Relaxed point defects in Bi3Al5O12 (Ia-3d)

Each is one defect in a periodic cell, named by the atoms that it adds and removes. Nearby atoms may have rearranged, and its site needn't be the most stable one. Unless it was free, the lattice is the bulk crystal's, which may come from another functional.

Sn in place of one Bi atom (Al40Bi23O96Sn, atomic moments summing to 0.9 μB), loosely relaxed in r2SCAN:
160
Lattice="0 0 -12.2686 0 12.2686 0 12.2686 0 0" pbc="T T T"
Al 6.134 0 -12.265
Al 9.206 1.529 -12.262
Al 3.063 4.588 -12.261
Al 6.133 6.132 -12.267
Bi 9.217 10.737 -12.256
Al 0.026 12.257 -12.252
O 0.566 7.927 -11.867
O 5.575 1.789 -11.842
O 6.704 4.33 -11.842
O 11.701 10.465 -11.847
O 1.809 11.849 -11.789
O 7.939 0.412 -11.692
O 4.332 5.704 -11.691
O 10.464 6.552 -11.699
O 9.782 2.643 -10.997
O 2.479 3.481 -10.992
O 8.635 8.786 -11.003
O 3.634 9.624 -11.006
Al 6.138 3.054 -10.733
Bi 12.267 3.061 -10.749
Bi 6.119 9.213 -10.733
Al 12.266 9.187 -10.744
O 0.418 5.572 -10.468
O 6.547 6.704 -10.464
O 5.689 11.692 -10.459
O 11.931 0.588 -10.437
O 8.783 4.868 -9.773
O 2.666 7.384 -9.774
O 9.646 11.011 -9.778
O 3.408 1.245 -9.727
O 7.408 2.493 -9.617
O 4.862 3.612 -9.625
O 10.996 8.623 -9.625
O 1.257 9.682 -9.621
Bi 7.668 0.003 -9.2
Al 10.77 0.006 -9.213
Al 3.067 3.077 -9.199
Al 9.207 3.064 -9.198
Al 1.536 6.132 -9.205
Bi 4.594 6.136 -9.208
Al 7.666 6.134 -9.201
Bi 10.732 6.143 -9.211
Al 3.041 9.218 -9.213
Al 9.202 9.205 -9.202
Al 4.564 12.257 -9.196
Sn 1.536 0.187 -9.014
O 11.005 3.639 -8.784
O 4.849 8.658 -8.78
O 7.397 9.779 -8.789
O 1.26 2.451 -8.746
O 9.639 1.259 -8.633
O 2.635 4.856 -8.632
O 8.78 7.401 -8.635
O 3.406 11.032 -8.613
O 11.928 11.744 -7.957
O 5.696 0.568 -7.944
O 6.559 5.56 -7.932
O 0.429 6.719 -7.938
Bi 6.132 3.07 -7.667
Al 12.252 3.075 -7.656
Bi 0.048 9.187 -7.705
Al 6.129 9.207 -7.672
O 3.644 2.657 -7.396
O 8.638 3.487 -7.4
O 2.49 8.776 -7.396
O 9.762 9.629 -7.413
O 1.806 0.456 -6.752
O 10.47 5.718 -6.705
O 4.332 6.554 -6.706
O 7.927 11.854 -6.709
O 0.566 4.341 -6.556
O 6.7 7.939 -6.562
O 5.552 10.473 -6.558
O 11.691 1.806 -6.545
Al -0.001 0.003 -6.126
Al 6.128 0.004 -6.138
Al 3.083 1.546 -6.127
Bi 9.202 1.535 -6.133
Bi 3.076 4.606 -6.12
Al 9.203 4.604 -6.134
Al -0.001 6.141 -6.134
Al 6.138 6.138 -6.137
Al 3.067 7.664 -6.131
Bi 9.221 7.677 -6.139
Bi 3.069 10.723 -6.142
Al 9.197 10.738 -6.148
O 6.697 1.802 -5.716
O 5.563 4.336 -5.711
O 11.698 7.934 -5.713
O 0.588 10.479 -5.721
O 4.33 0.418 -5.563
O 7.937 5.718 -5.562
O 1.8 6.554 -5.56
O 10.473 11.846 -5.59
O 2.5 2.646 -4.861
O 9.773 3.491 -4.866
O 3.639 8.787 -4.874
O 8.632 9.629 -4.872
Al 6.133 3.068 -4.597
Bi 12.26 3.082 -4.596
Al 0.004 9.209 -4.615
Bi 6.147 9.202 -4.603
O 0.433 0.57 -4.346
O 11.845 5.56 -4.333
O 5.717 6.707 -4.335
O 6.552 11.698 -4.334
O 8.777 1.269 -3.642
O 3.489 4.868 -3.641
O 9.621 7.403 -3.64
O 2.65 11.001 -3.63
O 4.865 2.497 -3.484
O 7.399 3.639 -3.484
O 1.266 8.63 -3.496
O 11.003 9.779 -3.499
Al 7.67 0 -3.069
Al 3.067 3.067 -3.06
Al 9.197 3.064 -3.064
Bi 1.534 6.136 -3.066
Al 4.604 6.133 -3.069
Bi 7.668 6.127 -3.075
Al 10.729 6.134 -3.068
Al 3.068 9.2 -3.071
Al 9.203 9.204 -3.069
Al 1.533 12.264 -3.07
Bi 4.602 12.259 -3.058
Bi 10.742 12.262 -3.067
O 11.003 2.496 -2.647
O 1.266 3.642 -2.646
O 7.403 8.636 -2.648
O 4.871 9.771 -2.65
O 2.638 1.264 -2.483
O 9.618 4.867 -2.494
O 3.49 7.399 -2.504
O 8.789 11.007 -2.499
O 6.556 0.566 -1.801
O 5.714 5.562 -1.8
O 11.845 6.697 -1.802
O 0.401 11.697 -1.818
Al -0.001 3.07 -1.536
Bi 6.115 3.063 -1.523
Bi 0.002 9.2 -1.543
Al 6.135 9.2 -1.532
O 8.636 2.639 -1.263
O 3.637 3.489 -1.268
O 9.776 8.779 -1.27
O 2.502 9.603 -1.274
O 1.801 5.707 -0.571
O 7.933 6.554 -0.565
O 4.34 11.845 -0.579
O 10.487 0.421 -0.543
O 0.577 1.806 -0.425
O 11.696 4.328 -0.415
O 5.559 7.931 -0.423
O 6.7 10.467 -0.416
Bi 3.018 1.495 -0.014
Bi 9.189 4.599 0.001
Al -0.001 6.131 -0.001
Bi 3.065 7.659 -0.002
Al 9.2 7.669 -0.002
Al 3.069 10.727 -0.015

Pd in place of one Bi atom (Al20Bi11O48Pd, charge -1), loosely relaxed in r2SCAN:
80
Lattice="6.1343 6.1343 -6.1343 6.1343 6.1343 6.1343 6.1343 -6.1343 -6.1343" pbc="T T T"
O 11.865 0.538 -10.459
Al 10.805 -0.027 -9.14
O 13.574 2.454 -8.76
O 9.657 1.265 -8.619
Al 12.276 3.037 -7.672
O 8.643 3.489 -7.381
O 7.95 -0.397 -6.713
O 6.673 -4.338 -6.57
O 11.691 1.789 -6.558
O 12.826 4.316 -6.556
Al 9.208 -1.506 -6.124
Bi 9.218 1.537 -6.146
Al 9.191 4.609 -6.102
Bi 15.338 4.615 -6.131
O 6.703 1.801 -5.74
O 14.047 6.566 -5.551
O 10.473 -0.413 -5.519
O 7.893 5.694 -5.518
O 8.662 -2.627 -4.861
O 14.768 2.677 -4.865
O 9.778 3.492 -4.855
Bi 6.096 -3.02 -4.66
Al 6.13 3.054 -4.611
Bi 12.255 3.079 -4.608
O 6.56 -0.566 -4.35
O 12.661 0.573 -4.291
O 11.814 5.553 -4.332
Pd 7.674 6.838 -3.767
O 8.811 1.227 -3.64
O 15.77 4.892 -3.625
O 9.61 7.393 -3.604
O 4.843 2.521 -3.498
O 7.396 3.497 -3.494
O 13.554 8.62 -3.498
Al 3.09 -3.055 -3.079
Bi 4.595 0.008 -3.073
Al 7.667 -0.011 -3.063
Bi 10.734 0.032 -3.095
Al 9.17 3.083 -3.059
Al 15.326 3.089 -3.079
Bi 13.804 6.163 -3.095
Al 10.667 6.075 -3.038
O 10.999 2.456 -2.651
O 13.518 3.649 -2.667
O 4.891 -2.494 -2.643
O 8.761 -1.292 -2.488
O 2.641 1.287 -2.496
O 9.655 4.792 -2.422
O 6.542 0.52 -1.805
O 11.835 6.695 -1.821
O 5.683 5.489 -1.724
Al 12.262 3.059 -1.556
Bi 6.182 3.225 -1.615
Bi 12.265 9.201 -1.543
O 8.615 2.626 -1.262
O 3.582 3.497 -1.266
O 9.791 8.8 -1.249
O 4.308 -0.421 -0.57
O 10.452 0.423 -0.528
O 11.755 4.335 -0.427
O 7.941 6.565 -0.427
Bi 9.151 4.687 -0.156
Al 6.109 0.015 -0.012
Al 12.239 -0.015 -0.017
Bi 3.106 1.594 -0.047
Al 9.19 1.553 0.025
Al 6.167 6.129 -0.014
Al 12.277 6.149 -0.018
Al 9.206 7.681 0.016
O 5.521 1.791 0.425
O 6.719 4.331 0.444
O 11.678 10.451 0.405
O 10.492 6.568 0.551
O 9.812 2.643 1.278
Al 6.143 3.044 1.513
O 8.793 4.872 2.547
O 4.881 3.598 2.645
Al 3.094 3.083 3.082
Al 7.674 6.132 3.08
O 6.576 5.556 4.359

Pd in place of one Bi atom (Al20Bi11O48Pd, charge +1), loosely relaxed in r2SCAN:
80
Lattice="6.1343 6.1343 -6.1343 6.1343 6.1343 6.1343 6.1343 -6.1343 -6.1343" pbc="T T T"
O 12.013 0.404 -10.433
Al 10.8 -0.029 -9.16
Al 15.289 3.057 -9.192
O 13.521 2.636 -8.794
O 9.684 1.243 -8.611
Al 12.264 3.084 -7.664
O 8.648 3.483 -7.411
O 7.927 -0.406 -6.745
O 11.701 1.798 -6.567
O 6.722 -4.362 -6.532
O 12.822 4.343 -6.527
Al 9.202 -1.52 -6.184
Bi 9.258 1.511 -6.207
Al 9.259 4.561 -6.139
Bi 15.3 4.614 -6.139
Al 12.251 6.128 -6.125
O 6.661 1.777 -5.756
O 10.513 -0.426 -5.693
O 14.047 6.559 -5.566
O 7.974 5.645 -5.483
O 8.614 -2.589 -4.89
O 14.787 2.697 -4.856
O 9.815 3.452 -4.873
Al 6.053 3.021 -4.661
Bi 6.201 -2.982 -4.555
Bi 12.262 3.067 -4.581
O 6.572 -0.604 -4.333
O 12.627 0.573 -4.294
O 11.784 5.566 -4.317
O 9.557 7.46 -3.712
O 8.77 1.27 -3.632
O 7.389 3.608 -3.609
O 15.795 4.873 -3.598
O 4.869 2.473 -3.484
Pd 7.486 5.672 -3.465
O 13.525 8.612 -3.47
Bi 4.562 0.009 -3.068
Al 7.661 -0.003 -3.053
Bi 10.726 -0.021 -3.055
Al 9.207 3.042 -3.079
Al 3.076 3.064 -3.055
Bi 13.768 6.101 -3.061
Al 10.591 6.167 -3.103
O 9.309 4.953 -2.652
O 4.857 -2.482 -2.649
O 10.984 2.585 -2.614
O 13.546 3.642 -2.626
O 8.8 -1.244 -2.475
O 2.648 1.261 -2.527
O 5.984 5.559 -1.901
O 6.538 0.576 -1.799
O 11.754 6.663 -1.824
Bi 12.224 9.149 -1.551
Bi 6.153 3.009 -1.487
Al 12.285 3.062 -1.499
O 8.595 2.647 -1.293
O 3.678 3.474 -1.267
O 9.78 8.78 -1.266
O 4.326 -0.409 -0.566
O 10.474 0.445 -0.537
O 11.727 4.335 -0.405
O 7.959 6.565 -0.372
Al 12.257 -0.008 -0.049
Al 9.181 1.554 0
Al 12.247 6.115 -0.015
Al 6.206 6.16 -0.01
Al 9.221 7.688 0.035
Bi 3.083 1.556 0.097
Bi 9.114 4.669 0.054
O 5.555 1.814 0.418
O 6.717 4.319 0.428
O 11.693 10.455 0.377
O 10.48 6.554 0.603
O 9.751 2.631 1.282
Al 6.135 3.068 1.548
O 8.751 4.862 2.463
O 4.851 3.664 2.639
Al 9.211 3.054 3.053
Al 7.661 6.143 3.06
O 6.557 5.564 4.336

Pd in place of one Bi atom (Al20Bi11O48Pd, charge -3), loosely relaxed in r2SCAN:
80
Lattice="6.1343 6.1343 -6.1343 6.1343 6.1343 6.1343 6.1343 -6.1343 -6.1343" pbc="T T T"
O 11.766 0.452 -10.576
Al 10.804 -0.062 -9.199
O 9.663 1.218 -8.662
O 13.609 2.909 -8.629
Al 12.257 3.16 -7.602
O 8.677 3.373 -7.447
O 7.954 -0.423 -6.701
O 6.678 -4.365 -6.61
O 11.711 1.822 -6.563
O 12.793 4.382 -6.434
Al 9.215 4.54 -6.225
Al 9.223 -1.551 -6.149
Al 6.149 -0.025 -6.103
Bi 9.213 1.493 -6.136
Bi 15.349 4.624 -6.101
O 7.866 5.569 -5.963
O 6.713 1.798 -5.736
O 10.486 -0.43 -5.582
O 14.069 6.571 -5.525
O 14.756 2.671 -4.864
O 9.761 3.497 -4.889
O 8.657 -2.59 -4.833
Al 6.13 3.052 -4.613
Bi 12.257 3.07 -4.56
Bi 6.289 -3.258 -4.476
O 12.696 0.595 -4.356
O 6.576 -0.52 -4.315
O 11.807 5.599 -4.283
O 8.775 1.292 -3.661
Pd 7.651 6.747 -3.665
O 15.751 4.843 -3.634
O 4.845 2.497 -3.509
O 7.37 3.54 -3.494
O 9.691 7.505 -3.524
O 13.538 8.595 -3.504
Bi 10.729 0.043 -3.103
Al 9.143 3.123 -3.075
Bi 13.801 6.154 -3.083
Al 9.234 -2.993 -3.016
Bi 4.6 -0.011 -3.049
Al 7.684 0.025 -3.049
Al 3.052 3.037 -3.039
Al 10.662 6.134 -3.006
O 4.863 -2.511 -2.623
O 10.984 2.516 -2.634
O 13.516 3.634 -2.642
O 8.886 -1.16 -2.467
O 2.627 1.249 -2.546
O 9.637 4.833 -2.436
O 6.559 0.521 -1.78
O 5.699 5.502 -1.766
O 11.849 6.704 -1.775
Bi 6.109 3.213 -1.584
Al 12.247 3.084 -1.513
Bi 12.258 9.166 -1.55
O 8.618 2.639 -1.269
O 3.602 3.469 -1.273
O 9.834 8.822 -1.215
O 4.34 -0.439 -0.556
O 10.438 0.424 -0.606
O 7.966 6.563 -0.474
O 11.734 4.345 -0.403
Bi 9.229 4.653 -0.148
Al 6.194 6.143 -0.054
Al 6.106 0.047 0.028
Al 9.195 1.55 0.007
Al 9.207 7.681 0.017
Bi 2.914 1.41 0.2
O 5.576 1.804 0.433
O 6.718 4.339 0.432
O 11.638 10.416 0.38
O 10.491 6.576 0.574
O 9.763 2.636 1.266
Al 6.142 3.062 1.518
O 8.78 4.849 2.546
O 4.897 3.669 2.645
Al 9.23 3.041 3.023
Al 7.657 6.117 3.044
O 6.453 5.538 4.231
Al 6.103 6.085 6.064

Pd in place of one Bi atom (Al20Bi11O48Pd, charge -2, atomic moments summing to 1 μB), loosely relaxed in r2SCAN:
80
Lattice="6.1343 6.1343 -6.1343 6.1343 6.1343 6.1343 6.1343 -6.1343 -6.1343" pbc="T T T"
O 11.761 0.532 -10.532
Al 10.79 -0.034 -9.176
O 13.586 2.622 -8.713
O 9.647 1.25 -8.631
Al 12.276 3.09 -7.651
O 8.649 3.452 -7.413
O 7.955 -0.411 -6.707
O 6.675 -4.351 -6.585
O 11.698 1.806 -6.564
O 12.819 4.347 -6.517
Al 9.194 4.587 -6.156
Al 9.214 -1.53 -6.135
Al 6.15 -0.009 -6.123
Bi 9.218 1.521 -6.146
Bi 15.345 4.614 -6.118
O 6.706 1.798 -5.734
O 7.882 5.647 -5.687
O 10.475 -0.419 -5.556
O 14.061 6.57 -5.543
O 14.764 2.669 -4.861
O 9.772 3.498 -4.872
O 8.66 -2.615 -4.848
Bi 6.148 -3.14 -4.594
Al 6.129 3.052 -4.611
Bi 12.252 3.081 -4.589
O 6.568 -0.551 -4.328
O 12.67 0.583 -4.321
O 11.825 5.566 -4.314
Pd 7.67 6.743 -3.674
O 8.799 1.257 -3.648
O 15.752 4.862 -3.617
O 9.711 7.468 -3.596
O 4.844 2.51 -3.499
O 7.387 3.517 -3.495
O 13.541 8.612 -3.502
Bi 4.598 -0.006 -3.059
Al 7.677 0.007 -3.058
Bi 10.732 0.026 -3.092
Al 9.163 3.105 -3.068
Al 15.32 3.058 -3.056
Bi 13.805 6.15 -3.079
Al 9.227 -3.037 -3.038
Al 10.678 6.111 -3.03
O 13.515 3.641 -2.653
O 4.875 -2.5 -2.637
O 10.995 2.491 -2.646
O 8.81 -1.241 -2.475
O 2.634 1.263 -2.513
O 9.657 4.819 -2.432
O 6.552 0.528 -1.795
O 5.679 5.5 -1.751
O 11.852 6.686 -1.792
Bi 6.15 3.226 -1.607
Al 12.256 3.071 -1.534
Bi 12.26 9.187 -1.543
O 8.617 2.638 -1.267
O 3.589 3.468 -1.259
O 9.813 8.807 -1.232
O 4.326 -0.427 -0.565
O 10.441 0.421 -0.585
O 11.747 4.329 -0.4
O 7.949 6.565 -0.447
Bi 9.187 4.678 -0.155
Al 6.117 0.027 0.002
Al 9.195 1.553 0.01
Al 6.174 6.136 -0.036
Al 9.208 7.679 0.018
Bi 3.055 1.525 0.073
O 5.552 1.8 0.424
O 6.718 4.336 0.432
O 11.656 10.436 0.397
O 10.492 6.569 0.561
O 9.783 2.646 1.27
Al 6.139 3.059 1.515
O 8.784 4.864 2.54
O 4.893 3.655 2.648
Al 9.219 3.067 3.042
Al 7.661 6.127 3.063
O 6.525 5.546 4.309
Al 6.108 6.107 6.106

Pd in place of one Bi atom (Al20Bi11O48Pd, atomic moments summing to 0.9 μB), relaxed in r2SCAN:
80
Lattice="6.1343 6.1343 -6.1343 6.1343 6.1343 6.1343 6.1343 -6.1343 -6.1343" pbc="T T T"
O 11.988 0.433 -10.429
Al 10.795 -0.028 -9.16
Al 15.299 3.057 -9.19
O 13.528 2.629 -8.791
O 9.672 1.241 -8.613
Al 12.269 3.082 -7.665
O 8.643 3.488 -7.412
O 7.93 -0.411 -6.745
O 11.701 1.803 -6.564
O 6.71 -4.354 -6.543
O 12.823 4.343 -6.529
Al 9.204 -1.524 -6.183
Bi 9.244 1.523 -6.189
Al 9.242 4.572 -6.139
Bi 15.316 4.61 -6.13
Al 12.255 6.13 -6.126
O 6.664 1.761 -5.76
O 10.504 -0.424 -5.676
O 14.052 6.555 -5.565
O 7.972 5.67 -5.494
O 8.621 -2.589 -4.886
O 14.783 2.693 -4.859
O 9.803 3.46 -4.878
Al 6.073 3.006 -4.653
Bi 6.199 -2.993 -4.558
Bi 12.245 3.076 -4.581
O 6.572 -0.597 -4.336
O 12.636 0.573 -4.3
O 11.784 5.565 -4.316
O 8.791 1.249 -3.65
O 9.604 7.484 -3.724
O 7.382 3.518 -3.578
O 15.788 4.873 -3.602
O 4.858 2.466 -3.492
O 13.527 8.608 -3.476
Pd 7.478 5.719 -3.444
Bi 4.573 0.015 -3.066
Al 7.668 -0.003 -3.062
Bi 10.729 -0.025 -3.063
Al 3.072 3.061 -3.056
Al 9.181 3.05 -3.085
Bi 13.759 6.107 -3.058
Al 10.586 6.165 -3.1
O 4.857 -2.488 -2.643
O 10.972 2.59 -2.623
O 13.539 3.637 -2.632
O 9.317 4.957 -2.634
O 8.802 -1.244 -2.473
O 2.649 1.258 -2.539
O 5.945 5.567 -1.877
O 6.549 0.575 -1.801
O 11.758 6.664 -1.828
Bi 6.165 3.031 -1.534
Al 12.272 3.067 -1.505
Bi 12.235 9.162 -1.539
O 8.597 2.632 -1.288
O 3.668 3.479 -1.273
O 9.781 8.776 -1.264
O 4.327 -0.409 -0.564
O 10.479 0.436 -0.522
O 11.716 4.344 -0.419
O 7.957 6.561 -0.383
Al 9.188 1.55 0.007
Bi 9.119 4.652 0.024
Al 12.245 6.113 -0.021
Al 6.197 6.159 -0.014
Al 9.216 7.684 0.032
Bi 3.095 1.55 0.116
O 5.565 1.81 0.417
O 6.722 4.322 0.425
O 11.699 10.448 0.394
O 10.473 6.548 0.599
O 9.752 2.628 1.286
Al 6.137 3.069 1.544
O 8.756 4.863 2.468
O 4.864 3.681 2.636
Al 9.211 3.054 3.054
Al 7.658 6.14 3.063
O 6.569 5.56 4.349
Al 6.135 6.129 6.102

V in place of one Bi atom (Al20Bi11O48V, charge +2), loosely relaxed in r2SCAN:
80
Lattice="6.1343 6.1343 -6.1343 6.1343 6.1343 6.1343 6.1343 -6.1343 -6.1343" pbc="T T T"
O 12.158 0.448 -10.483
O 9.735 -1.231 -9.698
Al 10.918 0.019 -9.237
O 13.506 2.761 -8.784
O 9.762 1.248 -8.634
Al 12.248 3.124 -7.652
O 8.668 3.472 -7.416
O 7.94 -0.396 -6.723
O 6.78 -4.359 -6.603
O 11.757 1.8 -6.565
O 12.793 4.37 -6.498
Al 9.22 -1.519 -6.165
Bi 9.284 1.504 -6.235
Al 9.264 4.548 -6.144
Bi 15.335 4.599 -6.11
Al 12.226 6.138 -6.102
O 10.567 -0.432 -5.825
O 6.669 1.788 -5.732
O 14.053 6.551 -5.528
O 7.918 5.559 -5.427
O 8.627 -2.607 -4.868
O 9.843 3.454 -4.87
O 14.815 2.704 -4.835
Al 6.074 3.06 -4.656
Bi 12.273 3.089 -4.602
Bi 6.212 -2.962 -4.546
O 6.58 -0.607 -4.318
O 11.736 5.638 -4.301
O 12.643 0.628 -4.245
O 8.768 1.296 -3.638
O 7.418 3.776 -3.641
O 4.905 2.481 -3.466
V 7.67 5.688 -3.513
O 9.01 7.001 -3.546
O 13.532 8.612 -3.468
Al 3.084 -3.071 -3.073
Bi 4.602 0.002 -3.071
Al 7.673 0.026 -3.058
Al 9.203 3.033 -3.09
Al 3.112 3.1 -3.067
Bi 13.803 6.131 -3.074
Al 9.097 -2.935 -3.01
Al 10.553 6.093 -3.047
Bi 10.742 0.168 -2.905
O 4.856 -2.443 -2.656
O 13.556 3.672 -2.653
O 10.983 2.525 -2.588
O 9.319 4.845 -2.612
O 2.647 1.275 -2.463
O 8.831 -1.167 -2.436
O 6.318 5.652 -2.186
O 6.554 0.607 -1.792
O 11.709 6.705 -1.822
Bi 12.192 9.106 -1.564
Bi 6.25 2.961 -1.494
Al 12.302 3.099 -1.512
O 8.557 2.597 -1.294
O 9.72 8.775 -1.273
O 3.618 3.424 -1.249
O 4.298 -0.396 -0.589
O 10.494 0.48 -0.537
O 11.731 4.362 -0.43
O 7.97 6.554 -0.315
Bi 2.954 1.577 -0.11
Al 9.173 1.556 0.031
Al 12.255 6.131 -0.007
Bi 9.126 4.658 0.098
Al 6.241 6.191 0.108
Al 9.227 7.687 0.051
O 5.587 1.823 0.357
O 11.629 10.466 0.383
O 6.713 4.33 0.452
O 10.483 6.547 0.618
O 9.745 2.638 1.294
Al 6.118 3.041 1.547
O 8.759 4.886 2.458
O 4.772 3.394 2.634
Al 7.664 6.143 3.088
O 6.568 5.567 4.361
Al 6.137 6.112 6.1

V in place of one Bi atom (Al20Bi11O48V, atomic moments summing to 1.9 μB), loosely relaxed in r2SCAN:
80
Lattice="6.1343 6.1343 -6.1343 6.1343 6.1343 6.1343 6.1343 -6.1343 -6.1343" pbc="T T T"
O 12.063 0.53 -10.417
Al 10.856 0.002 -9.201
Al 15.274 3.043 -9.19
O 13.509 2.632 -8.783
O 9.694 1.245 -8.623
Al 12.257 3.095 -7.659
O 8.645 3.476 -7.402
O 7.932 -0.411 -6.718
O 6.737 -4.342 -6.555
O 11.713 1.796 -6.57
O 12.81 4.343 -6.514
Al 9.209 -1.529 -6.159
Bi 9.25 1.519 -6.185
Al 9.215 4.573 -6.122
Bi 15.345 4.61 -6.13
Al 6.154 6.134 -6.122
Al 12.242 6.135 -6.121
O 10.513 -0.426 -5.678
O 6.691 1.802 -5.726
O 14.053 6.559 -5.554
O 7.942 5.641 -5.449
O 8.637 -2.634 -4.882
O 14.787 2.685 -4.861
O 9.802 3.464 -4.863
Al 6.121 3.077 -4.628
Bi 12.27 3.052 -4.589
Bi 6.164 -3.071 -4.545
O 6.567 -0.576 -4.331
O 12.67 0.582 -4.315
O 11.792 5.59 -4.306
O 9.344 7.278 -3.654
O 8.776 1.281 -3.625
O 7.397 3.737 -3.557
O 15.814 4.897 -3.621
O 4.89 2.502 -3.491
O 13.537 8.615 -3.481
V 7.674 5.817 -3.365
Al 3.076 -3.067 -3.075
Bi 4.587 0.003 -3.068
Al 7.67 0.001 -3.058
Al 3.092 3.076 -3.066
Al 9.188 3.076 -3.072
Al 10.614 6.146 -3.07
Bi 13.803 6.131 -3.078
Bi 10.74 0.05 -3.023
O 4.854 -2.476 -2.644
O 10.993 2.533 -2.616
O 13.552 3.65 -2.642
O 9.414 4.919 -2.554
O 8.817 -1.236 -2.485
O 2.655 1.277 -2.512
O 5.998 5.543 -1.945
O 6.545 0.553 -1.794
O 11.779 6.717 -1.823
Bi 12.231 9.156 -1.551
Bi 6.154 3.098 -1.54
Al 12.288 3.078 -1.513
O 8.607 2.642 -1.28
O 3.664 3.483 -1.272
O 9.765 8.777 -1.271
O 4.31 -0.423 -0.567
O 10.483 0.447 -0.535
O 7.965 6.557 -0.472
O 11.703 4.355 -0.439
Bi 3.055 1.532 0.028
Al 9.185 1.549 0.009
Bi 9.171 4.65 -0.002
Al 6.203 6.147 -0.031
Al 12.26 6.13 -0.001
Al 9.212 7.679 0.019
O 5.537 1.8 0.415
O 6.703 4.32 0.427
O 11.671 10.477 0.403
O 10.478 6.56 0.589
O 9.764 2.63 1.283
Al 6.13 3.048 1.535
O 8.766 4.868 2.485
O 4.83 3.54 2.64
Al 7.673 6.145 3.067
O 6.569 5.58 4.35

V in place of one Bi atom (Al20Bi11O48V, charge -2, atomic moments summing to 2 μB), loosely relaxed in r2SCAN:
80
Lattice="6.1343 6.1343 -6.1343 6.1343 6.1343 6.1343 6.1343 -6.1343 -6.1343" pbc="T T T"
O 11.95 0.597 -10.469
O 9.758 -1.301 -9.715
Al 10.869 0 -9.197
O 9.686 1.235 -8.666
O 13.493 2.482 -8.748
Al 12.224 3.066 -7.664
O 8.639 3.441 -7.427
O 7.938 -0.456 -6.695
O 6.69 -4.364 -6.564
O 12.782 4.37 -6.612
O 11.695 1.798 -6.548
Bi 9.238 1.502 -6.183
Al 9.191 4.575 -6.168
Al 9.201 -1.569 -6.136
Al 6.166 6.087 -6.105
Bi 15.263 4.601 -6.002
O 6.688 1.77 -5.767
O 7.948 5.697 -5.676
O 10.486 -0.449 -5.613
O 14.029 6.626 -5.618
O 8.611 -2.657 -4.86
O 9.756 3.485 -4.892
O 14.83 2.588 -4.819
Bi 6.108 -3.19 -4.587
Al 6.134 3.017 -4.628
Bi 12.339 3.194 -4.59
O 11.714 5.602 -4.365
O 6.551 -0.554 -4.348
O 12.7 0.541 -4.33
O 8.819 1.235 -3.656
O 9.48 7.392 -3.589
O 4.878 2.447 -3.489
O 7.383 3.48 -3.507
O 13.532 8.639 -3.517
Bi 13.805 6.012 -3.177
Al 9.171 -3.058 -3.059
Bi 4.611 -0.024 -3.088
Al 7.667 -0.002 -3.092
Al 9.166 3.093 -3.112
Al 10.615 6.133 -3.064
Al 15.323 9.172 -3.094
Bi 10.737 0 -3.048
Al 3.105 3.019 -3.019
O 4.846 -2.523 -2.663
O 10.992 2.555 -2.652
V 7.737 6.456 -2.692
O 13.577 3.579 -2.566
O 8.773 -1.268 -2.527
O 2.653 1.226 -2.475
O 9.454 4.906 -2.491
O 6.552 0.582 -1.831
O 5.89 5.599 -1.821
O 11.788 6.653 -1.825
Bi 6.166 3.132 -1.596
Bi 12.243 9.158 -1.563
Al 12.259 3.044 -1.518
O 8.646 2.645 -1.292
O 3.662 3.468 -1.26
O 9.765 8.79 -1.26
O 4.319 -0.428 -0.611
O 10.47 0.412 -0.551
O 7.971 6.598 -0.566
O 11.674 4.312 -0.429
Bi 9.22 4.601 -0.078
Al 6.096 0.04 -0.041
Al 9.207 1.539 -0.031
Al 6.166 6.141 0.011
Al 12.28 6.099 -0.024
Al 9.249 7.67 0.01
Bi 3.045 1.474 0.056
O 5.538 1.801 0.41
O 6.731 4.338 0.418
O 11.709 10.438 0.425
O 10.486 6.534 0.558
O 9.781 2.631 1.245
Al 6.134 3.062 1.503
O 8.788 4.85 2.501
O 4.852 3.601 2.621
Al 7.67 6.104 3.069
O 6.535 5.531 4.318
